Relaxed structures from a DFT study of Al-Hf divacancy in Al3Hf (I4/mmm)

They can include metastable forms and reference structures, such as a clean host or a free molecule. Learned potentials proposed many of the starting structures, and made any amorphous part.

A periodic cell (Al80Hf26), relaxed in r2SCAN:
106
Lattice="-11.7659 0 0 0 11.7659 0 5.883 -5.883 -13.2842" pbc="T T T"
Hf -5.881 -5.873 -13.277
Al -3.92 -3.924 -13.27
Hf -1.971 -1.962 -13.277
Al -5.884 -3.915 -11.056
Al -1.962 -3.917 -11.062
Al 1.958 -3.919 -11.07
Al -3.929 -1.959 -11.056
Al -0.002 -1.958 -11.07
Al 3.925 -1.96 -11.065
Al -5.884 -0.003 -11.065
Al -1.958 -0.003 -11.07
Al 1.957 0.001 -11.079
Al -3.925 1.964 -11.07
Al -0.001 1.968 -11.084
Al 3.921 1.966 -11.079
Al -5.885 3.925 -11.07
Al -1.958 3.923 -11.075
Al 1.955 3.924 -11.084
Al -3.926 5.884 -11.062
Al -0.001 5.88 -11.075
Al 3.925 5.88 -11.07
Hf 3.921 -3.918 -8.851
Hf -3.925 0.002 -8.851
Hf 0.002 0.01 -8.864
Al -1.962 1.963 -8.852
Al 1.963 1.96 -8.87
Hf -3.92 3.928 -8.857
Hf 0.002 3.92 -8.857
Hf 3.912 3.921 -8.864
Al 1.959 5.884 -8.852
Hf -0.006 7.842 -8.857
Al -5.884 -1.96 -8.798
Al -1.96 -1.954 -8.827
Al 1.953 -1.958 -8.841
Hf -7.842 -0.002 -8.845
Al -5.886 1.969 -8.841
Al -5.889 5.882 -8.826
Al -1.964 5.886 -8.83
Hf -3.929 7.851 -8.831
Al -7.892 -1.962 -6.658
Al -3.874 -1.954 -6.652
Al -5.881 0.049 -6.658
Al -5.889 7.796 -6.652
Al 0.004 -1.956 -6.643
Al -1.96 0.011 -6.639
Al 1.957 0.007 -6.639
Al -7.851 1.966 -6.638
Al -3.919 1.961 -6.641
Al 0 1.96 -6.632
Al -5.887 3.918 -6.642
Al -1.955 3.915 -6.632
Al 1.962 3.922 -6.632
Al -7.854 5.882 -6.639
Al -3.919 5.874 -6.627
Al 0.007 5.878 -6.632
Al -1.952 7.842 -6.627
Al 1.961 7.841 -6.641
Al -7.681 -0.162 -4.428
Al -4.12 -0.223 -4.428
Al -0.001 0.001 -4.428
Hf -9.767 1.923 -4.428
Hf -2.009 1.919 -4.428
Hf -5.878 1.972 -4.428
Al -7.845 3.923 -4.428
Al -3.918 3.932 -4.428
Al 0.012 3.91 -4.428
Hf -9.762 5.931 -4.428
Hf -5.867 5.893 -4.428
Hf -1.974 5.896 -4.428
Al -0.009 7.841 -4.428
Al -7.621 8.042 -4.428
Hf -1.971 9.789 -4.428
Hf 1.95 9.801 -4.428
Al -9.809 0.007 -2.218
Al -5.882 0.049 -2.198
Al -1.96 0.01 -2.217
Al -7.851 1.966 -2.218
Al -3.919 1.961 -2.216
Al 0 1.96 -2.224
Al -9.803 3.922 -2.224
Al -5.887 3.918 -2.214
Al -1.956 3.915 -2.224
Al -7.854 5.883 -2.217
Al -3.919 5.874 -2.229
Al 0.007 5.878 -2.224
Al -9.804 7.841 -2.216
Al -5.889 7.797 -2.204
Al -1.952 7.841 -2.229
Al -7.892 9.804 -2.198
Al -3.874 9.811 -2.204
Al 0.004 9.81 -2.214
Al -5.884 9.806 -0.058
Hf -7.842 -0.002 -0.011
Hf -3.925 0.002 -0.005
Al -5.886 1.969 -0.016
Al -1.962 1.963 -0.004
Hf -11.764 3.92 0.001
Hf -3.919 3.928 0.001
Al -9.807 5.885 -0.004
Al -5.889 5.882 -0.03
Al -1.964 5.886 -0.025
Hf -7.845 7.848 -0.005
Hf -0.006 7.842 0.001
Hf -3.929 7.851 -0.025
Al -9.813 9.808 -0.016
Al -1.96 9.812 -0.03

A periodic cell (Al80Hf26), relaxed in r2SCAN:
106
Lattice="-11.7659 0 0 0 11.7659 0 5.883 -5.883 -13.2842" pbc="T T T"
Hf -5.877 -5.875 -13.271
Hf -1.97 -5.875 -13.271
Al 0.002 -3.922 -13.274
Al 3.917 -3.922 -13.274
Hf -5.877 -1.968 -13.271
Hf -1.97 -1.968 -13.271
Al -3.923 0.004 -13.274
Hf 1.96 1.961 -13.28
Al -3.923 3.919 -13.274
Al -3.923 -3.922 -13.212
Al -5.935 -3.922 -11.074
Al -1.911 -3.922 -11.074
Al 1.96 -3.922 -11.074
Al 0.001 -1.953 -11.068
Al 3.918 -1.953 -11.068
Al -3.923 -1.91 -11.074
Al -5.892 0.002 -11.068
Al -1.955 0.003 -11.068
Al 1.96 0.002 -11.065
Al -3.923 1.961 -11.074
Al 0 1.961 -11.065
Al 3.92 1.961 -11.065
Al -5.892 3.92 -11.068
Al -1.955 3.92 -11.068
Al 1.96 3.921 -11.065
Al -3.923 5.832 -11.074
Al 0.001 5.876 -11.068
Al 3.918 5.876 -11.068
Hf -0.002 -3.922 -8.855
Hf 3.922 -3.922 -8.855
Al 1.96 -1.962 -8.854
Hf -7.816 -0.029 -8.854
Hf -3.923 -0.001 -8.855
Hf -0.03 -0.029 -8.854
Al -5.883 1.961 -8.854
Al -1.964 1.961 -8.854
Al 1.96 1.961 -8.857
Hf -3.923 3.923 -8.855
Hf -7.816 3.951 -8.854
Hf -0.03 3.951 -8.854
Al 1.96 5.885 -8.854
Al -5.727 -2.118 -8.841
Al -2.119 -2.118 -8.842
Al -5.727 6.04 -8.842
Al -2.119 6.04 -8.841
Al -7.851 -1.953 -6.644
Al 0.005 -1.953 -6.644
Al -3.923 -1.918 -6.63
Al -5.892 0.006 -6.644
Al -1.955 0.006 -6.644
Al 1.96 0 -6.646
Al -7.845 1.961 -6.646
Al -3.923 1.961 -6.643
Al -0.001 1.961 -6.646
Al -5.892 3.917 -6.644
Al -1.955 3.916 -6.644
Al 1.96 3.922 -6.646
Al -3.923 5.841 -6.63
Al -7.851 5.876 -6.644
Al 0.005 5.876 -6.644
Al -5.927 7.844 -6.63
Al -1.92 7.844 -6.63
Al 1.96 7.844 -6.643
Al -7.842 -0.003 -4.428
Al -3.923 -0.02 -4.437
Al -0.005 -0.003 -4.429
Hf -5.879 1.961 -4.422
Hf -1.968 1.961 -4.422
Hf 1.96 1.961 -4.423
Al -7.842 3.926 -4.428
Al -3.923 3.943 -4.437
Al -0.005 3.926 -4.428
Hf -5.859 5.909 -4.444
Hf -1.988 5.909 -4.444
Hf 1.96 5.889 -4.422
Al -7.825 7.844 -4.437
Al -0.022 7.845 -4.437
Hf -9.806 9.8 -4.422
Hf -5.859 9.78 -4.444
Hf -1.988 9.78 -4.444
Al -9.806 0.004 -2.211
Al -5.881 0.003 -2.218
Al -1.965 0.003 -2.218
Al -7.849 1.961 -2.21
Al -3.923 1.961 -2.212
Al 0.003 1.961 -2.21
Al -9.806 3.918 -2.21
Al -5.881 3.92 -2.218
Al -1.965 3.92 -2.218
Al -7.848 5.886 -2.218
Al -3.923 5.894 -2.225
Al 0.001 5.886 -2.218
Al -9.806 7.844 -2.212
Al -5.874 7.844 -2.225
Al -1.973 7.844 -2.225
Al -7.848 9.802 -2.218
Al -3.923 9.795 -2.225
Al 0.001 9.802 -2.218
Hf -3.923 3.929 -0.007
Al -5.886 5.881 -0.021
Al -1.96 5.881 -0.021
Hf -7.839 7.844 -0.007
Hf -0.008 7.844 -0.007
Al -5.886 9.807 -0.021
Al -1.96 9.807 -0.021
Hf -3.923 11.76 -0.007

A periodic cell (Al80Hf26), relaxed in r2SCAN:
106
Lattice="-11.7659 0 0 0 11.7659 0 5.883 -5.883 -13.2842" pbc="T T T"
Al -3.923 -3.927 -13.27
Hf -5.876 -1.961 -13.274
Hf -1.97 -1.961 -13.274
Hf 1.96 -1.958 -13.281
Al -5.885 -3.919 -11.058
Al -1.96 -3.92 -11.058
Al 1.96 -3.915 -11.069
Al -3.923 -1.962 -11.054
Al -0.003 -1.961 -11.069
Al 3.924 -1.961 -11.069
Al -5.886 -0.002 -11.072
Al -1.959 -0.002 -11.072
Al 1.96 -0.007 -11.08
Al -3.922 1.968 -11.072
Al -0.002 1.963 -11.083
Al 3.923 1.964 -11.083
Al -5.886 3.922 -11.072
Al -1.959 3.922 -11.071
Al 1.96 3.921 -11.087
Al -3.922 5.876 -11.06
Al -0.003 5.881 -11.069
Al 3.924 5.881 -11.069
Hf -7.838 0.001 -8.851
Hf -0.007 0.001 -8.851
Al 1.96 1.956 -8.871
Hf -3.922 3.925 -8.86
Hf 0.007 3.922 -8.867
Hf 3.913 3.922 -8.867
Al 1.96 5.893 -8.858
Al -5.884 -1.954 -8.834
Al -1.961 -1.954 -8.835
Al 1.96 -1.963 -8.833
Hf -3.923 0.003 -8.843
Al -5.885 1.968 -8.839
Al -1.96 1.968 -8.839
Al -5.885 5.878 -8.819
Al -1.96 5.878 -8.818
Hf -7.83 7.846 -8.841
Hf -3.923 7.848 -8.804
Hf -0.015 7.846 -8.841
Al -7.904 -1.951 -6.659
Al 0.059 -1.951 -6.659
Al -3.922 -1.896 -6.728
Al 1.96 0.016 -6.637
Al -5.896 0.057 -6.642
Al -1.949 0.057 -6.643
Al -7.859 1.961 -6.632
Al -3.922 1.962 -6.636
Al 0.014 1.962 -6.632
Al -5.892 3.911 -6.641
Al -1.953 3.911 -6.641
Al 1.96 3.916 -6.629
Al -7.858 5.874 -6.633
Al -3.923 5.858 -6.593
Al 0.013 5.874 -6.633
Al -5.908 7.811 -6.636
Al -1.937 7.811 -6.636
Al 1.96 7.835 -6.644
Al -3.922 -0.352 -4.428
Al -7.688 -0.164 -4.428
Al -0.157 -0.164 -4.429
Hf -5.858 1.927 -4.428
Hf -1.987 1.927 -4.428
Hf 1.96 1.892 -4.428
Al -7.864 3.902 -4.428
Al -3.922 3.895 -4.429
Al 0.019 3.902 -4.427
Hf -5.903 5.853 -4.428
Hf -1.941 5.853 -4.428
Hf 1.96 5.961 -4.428
Al -7.664 8.025 -4.429
Al -0.181 8.025 -4.428
Hf -3.922 8.178 -4.428
Hf 1.96 9.799 -4.428
Al -3.922 5.858 -2.263
Al -9.806 0.016 -2.22
Al -5.896 0.057 -2.214
Al -1.949 0.057 -2.214
Al -7.859 1.961 -2.224
Al -3.922 1.962 -2.221
Al 0.014 1.961 -2.224
Al -9.805 3.916 -2.227
Al -5.892 3.911 -2.216
Al -1.953 3.911 -2.216
Al -7.858 5.874 -2.223
Al 0.013 5.874 -2.223
Al -9.805 7.835 -2.213
Al -5.909 7.811 -2.221
Al -1.937 7.811 -2.22
Al -7.904 9.815 -2.197
Al 0.059 9.815 -2.197
Al -3.923 9.87 -2.129
Hf -3.922 7.848 -0.053
Hf -7.838 0.001 -0.005
Hf -3.923 0.004 -0.014
Hf -0.007 0.001 -0.005
Al -5.885 1.968 -0.018
Al -1.96 1.968 -0.017
Al -9.806 5.893 0.001
Al -5.885 5.878 -0.038
Al -1.96 5.878 -0.036
Hf -7.83 7.846 -0.015
Hf -0.015 7.846 -0.015
Al -9.806 9.803 -0.023
Al -5.884 9.812 -0.021
Al -1.961 9.812 -0.023

A periodic cell (Al80Hf26), relaxed in r2SCAN:
106
Lattice="-11.7659 0 0 0 11.7659 0 5.883 -5.883 -13.2842" pbc="T T T"
Hf -1.965 -5.873 -13.261
Al 0.01 -3.922 -13.278
Al 3.917 -3.922 -13.274
Hf -5.879 -1.963 -13.275
Hf -1.965 -1.97 -13.261
Al -3.922 0.002 -13.27
Al -0.004 -0.001 -13.281
Al -3.922 3.92 -13.27
Al -0.004 3.923 -13.281
Hf -5.879 5.885 -13.275
Al -3.926 -3.922 -13.229
Al -5.926 -3.922 -11.081
Al -1.914 -3.922 -11.058
Al 1.974 -3.922 -11.08
Al 0.014 -1.96 -11.06
Al 3.926 -1.953 -11.066
Al -3.929 -1.914 -11.076
Al -5.891 0.004 -11.071
Al -1.956 0.004 -11.063
Al 1.965 0.005 -11.06
Al -3.925 1.961 -11.075
Al 0.003 1.961 -11.061
Al 3.924 1.961 -11.061
Al -5.891 3.918 -11.071
Al -1.956 3.919 -11.063
Al 1.965 3.917 -11.059
Al -3.928 5.836 -11.076
Al 0.014 5.883 -11.06
Al 3.926 5.875 -11.066
Hf 3.914 -3.922 -8.856
Al 1.968 -1.954 -8.851
Hf -7.803 -0.028 -8.856
Hf -3.924 -0.005 -8.853
Hf -0.032 -0.029 -8.854
Al -5.875 1.961 -8.854
Al -1.969 1.961 -8.852
Hf -3.924 3.927 -8.853
Hf -7.803 3.95 -8.856
Hf -0.032 3.95 -8.854
Al 1.968 5.876 -8.852
Hf 0.029 7.844 -8.85
Al -5.715 -2.131 -8.848
Al -2.115 -2.118 -8.821
Al 1.963 1.961 -8.847
Al -2.115 6.04 -8.817
Al -5.715 6.053 -8.848
Al -0.018 -1.977 -6.656
Al -0.018 5.9 -6.656
Al -7.851 -1.95 -6.647
Al -3.932 -1.891 -6.617
Al -5.893 0.007 -6.639
Al -1.958 -0.015 -6.639
Al 1.948 -0.01 -6.649
Al -7.848 1.961 -6.647
Al -3.923 1.961 -6.631
Al 0.001 1.961 -6.646
Al -5.893 3.916 -6.639
Al -1.958 3.937 -6.639
Al 1.948 3.932 -6.649
Al -3.932 5.813 -6.616
Al -7.851 5.873 -6.647
Al -5.949 7.844 -6.628
Al 1.955 7.844 -6.647
Al -3.904 7.844 -4.551
Al -0.002 7.844 -4.537
Hf -1.963 -1.963 -4.449
Hf 1.956 -1.959 -4.425
Al -7.845 -0.005 -4.429
Al -3.926 0.006 -4.429
Al -0.001 -0.002 -4.439
Hf -9.804 1.961 -4.426
Hf -5.895 1.961 -4.416
Hf -1.957 1.961 -4.423
Al -7.845 3.928 -4.43
Al -3.926 3.916 -4.428
Al -0.001 3.925 -4.439
Hf -5.879 5.894 -4.442
Hf -1.963 5.886 -4.449
Hf 1.956 5.882 -4.425
Al -7.853 7.844 -4.435
Hf -5.879 9.795 -4.441
Al -9.806 0.003 -2.205
Al -5.883 0.001 -2.211
Al -1.961 0.005 -2.213
Al -7.85 1.961 -2.205
Al -3.925 1.961 -2.21
Al 0.003 1.961 -2.209
Al -9.806 3.92 -2.205
Al -5.883 3.922 -2.211
Al -1.961 3.918 -2.213
Al -7.849 5.887 -2.209
Al -3.915 5.893 -2.229
Al -0.003 5.885 -2.224
Al -9.81 7.844 -2.219
Al -5.875 7.844 -2.221
Al -1.963 7.844 -2.228
Al -7.849 9.801 -2.209
Al -3.916 9.795 -2.229
Al -0.003 9.804 -2.224
Hf -3.922 3.932 -0.004
Al -1.958 5.883 -0.004
Hf -7.841 7.844 -0.003
Hf -3.922 7.844 -0.003
Hf -0.005 7.844 -0.011
Al -1.958 9.805 -0.003
Hf -3.922 11.757 -0.004

A periodic cell (Al80Hf26), relaxed in r2SCAN:
106
Lattice="-11.7659 0 0 0 11.7659 0 5.883 -5.883 -13.2842" pbc="T T T"
Hf -1.967 -5.877 -13.269
Al -3.929 -3.927 -13.254
Al 0.004 -3.924 -13.279
Hf -5.878 -1.964 -13.277
Hf -1.968 -1.964 -13.282
Al -3.926 0.008 -13.283
Al -1.925 -3.958 -11.118
Al -5.924 -3.937 -11.086
Al 1.963 -3.931 -11.064
Al 0.008 -1.963 -11.075
Al 3.917 -1.96 -11.066
Al -3.951 -1.918 -11.113
Al -5.904 0.005 -11.073
Al -1.95 0.012 -11.083
Al 1.962 -0.003 -11.059
Al -3.922 1.955 -11.08
Al 0 1.958 -11.059
Al 3.913 1.963 -11.068
Al -5.894 3.913 -11.074
Al -1.955 3.906 -11.064
Al 1.956 3.922 -11.06
Al -3.922 5.821 -11.077
Al -0.009 5.866 -11.055
Al 3.918 5.869 -11.065
Al -2.109 -2.099 -9.105
Al -5.753 -2.106 -8.922
Hf -7.831 -0.016 -8.869
Hf -3.924 -0.001 -8.857
Al -5.895 1.955 -8.864
Al 1.945 1.956 -8.855
Hf -7.825 3.945 -8.855
Hf -3.922 3.877 -8.869
Hf -0.033 3.941 -8.859
Al -5.725 6.008 -8.878
Hf -7.835 7.827 -8.86
Hf -0.022 -3.914 -8.847
Al 1.98 -1.969 -8.828
Hf -0.033 -0.056 -8.844
Al -1.954 1.938 -8.816
Al 1.951 5.882 -8.828
Al -2.125 6.014 -8.798
Al -7.808 -1.966 -6.667
Al -1.941 3.899 -6.652
Al -3.921 5.772 -6.653
Al -5.841 7.834 -6.665
Al 0.113 -1.961 -6.631
Al -4.159 -1.727 -6.639
Al -1.952 -0.046 -6.618
Al 1.974 0.001 -6.635
Al -5.973 0.089 -6.641
Al -3.918 1.924 -6.617
Al 0.005 1.935 -6.639
Al -7.88 1.997 -6.642
Al -5.885 3.909 -6.649
Al 1.929 3.953 -6.642
Al -7.819 5.877 -6.645
Al -0.056 5.938 -6.642
Al 1.984 7.823 -6.632
Hf -2.174 8.062 -6.648
Al -3.914 3.903 -4.456
Al -0.001 3.931 -4.456
Al -7.823 7.836 -4.466
Al -0.134 8.009 -4.489
Hf -5.886 -1.959 -4.425
Al -0.125 -0.158 -4.405
Al -3.78 -0.13 -4.36
Al -7.84 0.012 -4.419
Hf -5.869 1.948 -4.415
Hf 1.936 1.942 -4.429
Hf -1.946 1.951 -4.424
Al -7.84 3.937 -4.428
Hf -5.829 5.916 -4.44
Hf -1.97 5.907 -4.439
Hf 1.94 5.915 -4.425
Hf -9.76 9.804 -4.415
Al -3.783 7.995 -4.194
Al -9.798 0.01 -2.21
Al -5.889 0.02 -2.21
Al -1.948 0.04 -2.198
Al -7.848 1.97 -2.216
Al -3.924 1.966 -2.217
Al 0.012 1.964 -2.219
Al -9.806 3.926 -2.223
Al -5.881 3.921 -2.225
Al -1.953 3.919 -2.221
Al -7.842 5.883 -2.224
Al -3.921 5.876 -2.211
Al 0.015 5.892 -2.23
Al -9.791 7.837 -2.219
Al -5.895 7.832 -2.201
Al -1.929 7.809 -2.168
Al -7.839 9.804 -2.203
Al -3.966 9.83 -2.172
Al 0.061 9.804 -2.208
Al -1.965 1.964 0
Hf -3.927 3.926 0
Al -5.882 5.881 0
Al -1.96 5.878 -0.007
Hf -7.836 7.835 0
Hf -0.007 7.849 -0.015
Hf -3.92 7.85 -0.002
Al -9.8 9.798 0
Al -5.892 9.807 -0.001
Al -1.957 9.81 -0.031
Hf -11.764 11.763 0
Hf -3.92 11.759 -0.008

A periodic cell (Al80Hf26), relaxed in r2SCAN:
106
Lattice="-11.7659 0 0 0 11.7659 0 5.883 -5.883 -13.2842" pbc="T T T"
Hf -5.874 -5.872 -13.274
Hf -1.958 -5.875 -13.279
Al 0.008 -3.92 -13.255
Al 3.921 -3.916 -13.269
Hf -5.878 -1.956 -13.279
Hf -1.961 -1.959 -13.259
Al -3.922 0.01 -13.253
Al 0.004 0.006 -13.259
Al 3.927 0.008 -13.281
Al -3.918 3.923 -13.269
Al 0.006 3.929 -13.281
Al -3.916 -3.914 -13.227
Al -5.924 -3.912 -11.086
Al -1.906 -3.919 -11.081
Al 1.972 -3.917 -11.071
Al -3.921 -1.905 -11.08
Al 0.016 -1.949 -11.056
Al 3.929 -1.949 -11.069
Al -5.886 0.009 -11.068
Al -1.951 0.018 -11.055
Al 1.975 0.014 -11.061
Al -3.919 1.974 -11.071
Al 0.012 1.977 -11.061
Al 3.93 1.97 -11.061
Al -5.883 3.926 -11.067
Al -1.951 3.931 -11.069
Al 1.968 3.932 -11.061
Al -3.914 5.844 -11.086
Al 0.008 5.881 -11.068
Al 3.925 5.885 -11.067
Hf -0.003 -3.897 -8.856
Hf 3.918 -3.909 -8.856
Al -5.652 -2.151 -8.856
Al 1.959 -1.948 -8.857
Hf -7.794 -0.039 -8.856
Hf -3.899 -0.001 -8.856
Hf -0.006 -0.004 -8.856
Al -5.877 1.969 -8.856
Al -1.95 1.96 -8.856
Al 1.98 1.982 -8.857
Hf -3.91 3.92 -8.856
Hf -7.798 3.969 -8.856
Hf -0.041 3.973 -8.856
Al 1.967 5.891 -8.857
Al -5.713 6.055 -8.856
Al -2.152 6.115 -8.857
Al 0.016 -1.949 -6.657
Al -1.951 0.018 -6.657
Al 1.975 0.014 -6.652
Al -7.835 1.97 -6.652
Al 0.012 1.977 -6.652
Al 1.968 3.932 -6.652
Al -7.836 -1.949 -6.644
Al -3.921 -1.905 -6.632
Al -5.886 0.009 -6.645
Al -3.919 1.974 -6.642
Al -5.883 3.926 -6.646
Al -1.951 3.931 -6.644
Al -3.913 5.843 -6.627
Al -7.841 5.885 -6.646
Al 0.008 5.881 -6.645
Al -1.906 7.847 -6.632
Al 1.972 7.848 -6.642
Al -5.924 7.854 -6.626
Hf -1.961 -1.959 -4.454
Al -3.921 0.01 -4.458
Al 0.004 0.006 -4.454
Al 0.008 7.846 -4.458
Al -3.916 7.852 -4.486
Hf -5.878 -1.956 -4.433
Hf -9.803 -1.95 -4.427
Al -7.839 0.008 -4.433
Hf -9.796 1.972 -4.427
Hf -5.886 1.971 -4.421
Hf -1.952 1.964 -4.427
Al -7.835 3.933 -4.414
Al -3.918 3.923 -4.444
Al 0.006 3.929 -4.431
Hf -9.796 5.881 -4.421
Hf -5.873 5.894 -4.439
Hf -1.958 5.89 -4.434
Al -7.845 7.85 -4.444
Al -9.799 0.012 -2.209
Al -5.873 0.012 -2.214
Al -1.958 0.008 -2.223
Al -7.843 1.968 -2.2
Al -3.917 1.967 -2.214
Al 0.01 1.969 -2.209
Al -9.8 3.924 -2.2
Al -5.877 3.926 -2.206
Al -1.957 3.928 -2.214
Al -7.842 5.891 -2.206
Al -3.916 5.895 -2.219
Al 0.01 5.895 -2.214
Al -9.8 7.85 -2.214
Al -5.873 7.852 -2.219
Al -1.96 7.851 -2.228
Al -7.84 9.811 -2.214
Al -3.917 9.807 -2.228
Al 0.006 9.809 -2.223
Hf -3.913 -0.001 -0.008
Hf -3.921 3.933 -0.001
Hf -7.835 7.847 -0.001
Hf -3.913 7.855 -0.002
Hf -0.003 7.854 -0.008
Al -1.952 9.816 -0.014

A periodic cell (Al80Hf26), relaxed in r2SCAN:
106
Lattice="-11.7659 0 0 0 11.7659 0 5.883 -5.883 -13.2842" pbc="T T T"
Hf -5.874 -5.873 -13.262
Al -3.922 -3.921 -13.251
Hf -1.97 -1.969 -13.262
Al 1.961 -3.921 -11.07
Al -0.002 -1.958 -11.07
Al 3.923 -1.959 -11.071
Al -5.884 -0.001 -11.071
Al -1.958 -0.002 -11.071
Al 1.961 -0.003 -11.092
Al -3.922 1.962 -11.071
Al -0.003 1.962 -11.092
Al 3.926 1.961 -11.092
Al -5.885 3.925 -11.071
Al -1.96 3.924 -11.07
Al 1.961 3.926 -11.092
Al -0.001 5.883 -11.07
Al 3.925 5.881 -11.071
Al -5.886 -3.921 -11.049
Al -1.957 -3.921 -11.049
Al -3.922 -1.957 -11.049
Al -3.922 5.88 -11.049
Hf -7.841 -0.002 -8.853
Hf 0.009 0.01 -8.879
Al 1.961 1.962 -8.891
Hf -0.002 3.925 -8.853
Hf 3.913 3.914 -8.879
Hf -7.833 -3.912 -8.842
Al -5.884 -1.959 -8.816
Al -1.952 -1.952 -8.818
Al 1.955 -1.965 -8.847
Hf -3.931 -0.01 -8.842
Al -5.878 1.968 -8.847
Al -1.966 1.955 -8.847
Hf -3.913 3.933 -8.842
Al -5.891 5.875 -8.819
Al -1.959 5.882 -8.816
Al 1.968 5.889 -8.846
Hf -3.922 7.845 -8.778
Hf -0.01 7.836 -8.842
Al -7.904 -1.947 -6.653
Al 0.028 -1.944 -6.656
Al -1.944 0.029 -6.656
Al -5.896 0.061 -6.653
Al -5.899 3.895 -6.656
Al -1.948 3.863 -6.653
Al -7.872 5.867 -6.656
Al 0.06 5.871 -6.653
Al -3.879 -1.919 -6.633
Al 1.962 0.014 -6.639
Al -7.857 1.962 -6.639
Al -3.922 1.962 -6.644
Al 0.014 1.962 -6.639
Al 1.961 3.909 -6.639
Al -3.964 5.843 -6.633
Al -5.923 7.802 -6.633
Al 1.961 7.845 -6.644
Al -1.92 7.887 -6.632
Hf -1.881 -1.88 -4.429
Al -7.689 -0.154 -4.429
Al -4.097 -0.165 -4.428
Al 0.035 0.035 -4.428
Hf -1.999 1.915 -4.428
Hf -5.845 2.008 -4.428
Hf 1.961 1.962 -4.428
Al -7.878 3.888 -4.428
Al -3.746 4.089 -4.429
Al -0.154 4.077 -4.429
Hf -5.963 5.803 -4.428
Hf -9.758 5.922 -4.428
Al -0.166 7.67 -4.428
Hf -3.922 7.845 -4.429
Al -7.677 8.02 -4.429
Hf 1.915 9.768 -4.428
Al -9.805 0.014 -2.218
Al -1.944 0.029 -2.201
Al -5.896 0.061 -2.204
Al -7.857 1.961 -2.218
Al -3.922 1.962 -2.213
Al 0.014 1.962 -2.218
Al -9.805 3.909 -2.218
Al -5.899 3.895 -2.201
Al -1.948 3.863 -2.204
Al -3.965 5.843 -2.224
Al -7.872 5.867 -2.201
Al 0.06 5.87 -2.204
Al -9.805 7.845 -2.213
Al -5.924 7.802 -2.224
Al -1.92 7.887 -2.225
Al -7.904 9.819 -2.204
Al -3.879 9.847 -2.224
Al 0.028 9.822 -2.201
Hf -3.922 7.844 -0.079
Hf -7.841 -0.002 -0.004
Al -5.878 1.968 -0.011
Al -1.966 1.955 -0.01
Hf -3.913 3.933 -0.015
Hf -0.002 3.925 -0.004
Al -9.798 5.888 -0.011
Al -5.891 5.875 -0.038
Al -1.959 5.882 -0.042
Hf -0.01 7.836 -0.015
Hf -7.833 7.854 -0.015
Al -9.811 9.801 -0.011
Al -5.884 9.807 -0.041
Al -1.952 9.814 -0.039
Hf -3.931 11.756 -0.015
